Relaxed crystal structures

Mn2ZrO6 (P42/mnm), relaxed in r2SCAN:
{"group": "P4_2/mnm", "cell": {"a": 4.563, "c": 8.961}, "sites": [["Zr", "2a", 0, 0, 0], ["Mn", "4e", 0, 0, 0.3325], ["O", "4f", 0.3219, 0.3219, 0], ["O", "8j", 0.296, 0.296, 0.3219]]}

MnZrO4 (I41md), relaxed in r2SCAN:
{"group": "I4_1md", "cell": {"a": 6.553, "c": 6.152}, "sites": [["Mn", "4a", 0, 0, 0], ["Zr", "4a", 0, 0, 0.4972], ["O", "8b", 0, 0.3001, 0.0095], ["O", "8b", 0, 0.3107, 0.4698]]}

ZrRuO4 (I41md), relaxed in r2SCAN:
{"group": "I4_1md", "cell": {"a": 6.738, "c": 6.222}, "sites": [["Ru", "4a", 0, 0, 0], ["Zr", "4a", 0, 0, 0.5024], ["O", "8b", 0, 0.2921, 0.0061], ["O", "8b", 0, 0.3061, 0.4909]]}

ZrRuO4 (P21212), relaxed in r2SCAN:
{"group": "P2_12_12", "cell": {"a": 5.17, "b": 4.726, "c": 5.703}, "sites": [["Ru", "2a", 0, 0, 0.9086], ["Zr", "2b", 0, 0.5, 0.4076], ["O", "4c", 0.1741, 0.2642, 0.1228], ["O", "4c", 0.3377, 0.726, 0.3558]]}

ZrTcO4 (I41md), relaxed in r2SCAN:
{"group": "I4_1md", "cell": {"a": 6.738, "c": 6.33}, "sites": [["Tc", "4a", 0, 0, 0], ["Zr", "4a", 0, 0, 0.4992], ["O", "8b", 0, 0.3015, 0.0083], ["O", "8b", 0, 0.3073, 0.4907]]}

ZrRuO4 (I41md), relaxed in HSE06:
{"group": "I4_1md", "cell": {"a": 6.693, "c": 6.242}, "sites": [["Ru", "4a", 0, 0, 0], ["Zr", "4a", 0, 0, 0.5001], ["O", "8b", 0, 0.2934, 0.004], ["O", "8b", 0, 0.3075, 0.4892]]}

ZrTcO4 (P-421m), relaxed in r2SCAN:
{"group": "P-42_1m", "cell": {"a": 4.766, "c": 6.321}, "sites": [["Tc", "2c", 0, 0.5, 0.1185], ["Zr", "2c", 0, 0.5, 0.628], ["O", "4e", 0.2995, 0.7995, 0.117], ["O", "4e", 0.309, 0.809, 0.6345]]}

CrZrO4 (I41md), relaxed in r2SCAN:
{"group": "I4_1md", "cell": {"a": 6.583, "c": 6.169}, "sites": [["Cr", "4a", 0, 0, 0], ["Zr", "4a", 0, 0, 0.4975], ["O", "8b", 0, 0.2946, 0.0068], ["O", "8b", 0, 0.3091, 0.4741]]}

ZrReO4 (I41md), relaxed in r2SCAN:
{"group": "I4_1md", "cell": {"a": 6.758, "c": 6.332}, "sites": [["Re", "4a", 0, 0, 0], ["Zr", "4a", 0, 0, 0.5007], ["O", "8b", 0, 0.3001, 0.0101], ["O", "8b", 0, 0.307, 0.493]]}

ZrTcO4 (P2/c), relaxed in r2SCAN:
{"group": "P2/c", "cell": {"a": 4.752, "b": 5.68, "c": 5.24, "beta": 92.73}, "sites": [["Zr", "2e", 0, 0.1738, 0.25], ["Tc", "2f", 0.5, 0.6535, 0.25], ["O", "4g", 0.2322, 0.1127, 0.5908], ["O", "4g", 0.2773, 0.3931, 0.0649]]}

ZrTcO4 (I-4m2), relaxed in r2SCAN:
{"group": "I-4m2", "cell": {"a": 3.976, "c": 10.138}, "sites": [["Tc", "2a", 0, 0, 0], ["Zr", "2c", 0, 0.5, 0.25], ["O", "4e", 0, 0, 0.1988], ["O", "4f", 0, 0.5, 0.0361]]}
